Relaxed crystal structures

Sc2CO (I41/amd), relaxed in r2SCAN:
{"group": "I4_1/amd", "origin": 1, "cell": {"a": 4.55, "c": 9.19}, "sites": [["C", "4a", 0, 0, 0], ["O", "4b", 0, 0, 0.5], ["Sc", "8e", 0, 0, 0.2452]]}

Sc5CO4 (I4/m), relaxed in r2SCAN:
{"group": "I4/m", "cell": {"a": 7.111, "c": 4.48}, "sites": [["C", "2a", 0, 0, 0], ["O", "8h", 0.1963, 0.4002, 0], ["Sc", "2b", 0, 0, 0.5], ["Sc", "8h", 0.2929, 0.0983, 0]]}

YSc4CO4 (I4/m), relaxed in r2SCAN:
{"group": "I4/m", "cell": {"a": 7.193, "c": 4.644}, "sites": [["C", "2a", 0, 0, 0], ["O", "8h", 0.1888, 0.3986, 0], ["Y", "2b", 0, 0, 0.5], ["Sc", "8h", 0.2935, 0.0974, 0]]}

CaSc3CO3 (P4/mmm), relaxed in r2SCAN:
{"group": "P4/mmm", "cell": {"a": 3.24, "c": 9.225}, "sites": [["Sc", "1a", 0, 0, 0], ["C", "1c", 0.5, 0.5, 0], ["Sc", "2h", 0.5, 0.5, 0.2348], ["O", "2g", 0, 0, 0.2477], ["Ca", "1b", 0, 0, 0.5], ["O", "1d", 0.5, 0.5, 0.5]]}

Ca2Sc3CO4 (I4/mmm), no spin, relaxed in r2SCAN:
{"group": "I4/mmm", "cell": {"a": 3.269, "c": 23.203}, "sites": [["Sc", "2a", 0, 0, 0], ["C", "2b", 0, 0, 0.5], ["Sc", "4e", 0, 0, 0.4067], ["O", "4e", 0, 0, 0.0982], ["Ca", "4e", 0, 0, 0.1978], ["O", "4e", 0, 0, 0.3047]]}

Sc3CO2 (I4/mmm), relaxed in r2SCAN:
{"group": "I4/mmm", "cell": {"a": 3.2, "c": 13.578}, "sites": [["Sc", "2a", 0, 0, 0], ["C", "2b", 0, 0, 0.5], ["Sc", "4e", 0, 0, 0.339], ["O", "4e", 0, 0, 0.1721]]}

ScO (Fm-3m), no spin, relaxed in r2SCAN:
{"group": "Fm-3m", "cell": {"a": 4.444}, "sites": [["Sc", "4a", 0, 0, 0], ["O", "4b", 0.5, 0.5, 0.5]]}

Sc5C2O3 (I4/mmm), relaxed in r2SCAN:
{"group": "I4/mmm", "cell": {"a": 3.213, "c": 22.664}, "sites": [["Sc", "2a", 0, 0, 0], ["O", "2b", 0, 0, 0.5], ["C", "4e", 0, 0, 0.1014], ["Sc", "4e", 0, 0, 0.4014], ["Sc", "4e", 0, 0, 0.1957], ["O", "4e", 0, 0, 0.2962]]}

Sc3FeC4 (Immm), no spin, relaxed in r2SCAN:
{"group": "Immm", "cell": {"a": 3.395, "b": 4.325, "c": 12.033}, "sites": [["Fe", "2a", 0, 0, 0], ["Sc", "2c", 0.5, 0.5, 0], ["Sc", "4j", 0.5, 0, 0.1885], ["C", "8l", 0, 0.3336, 0.124]]}
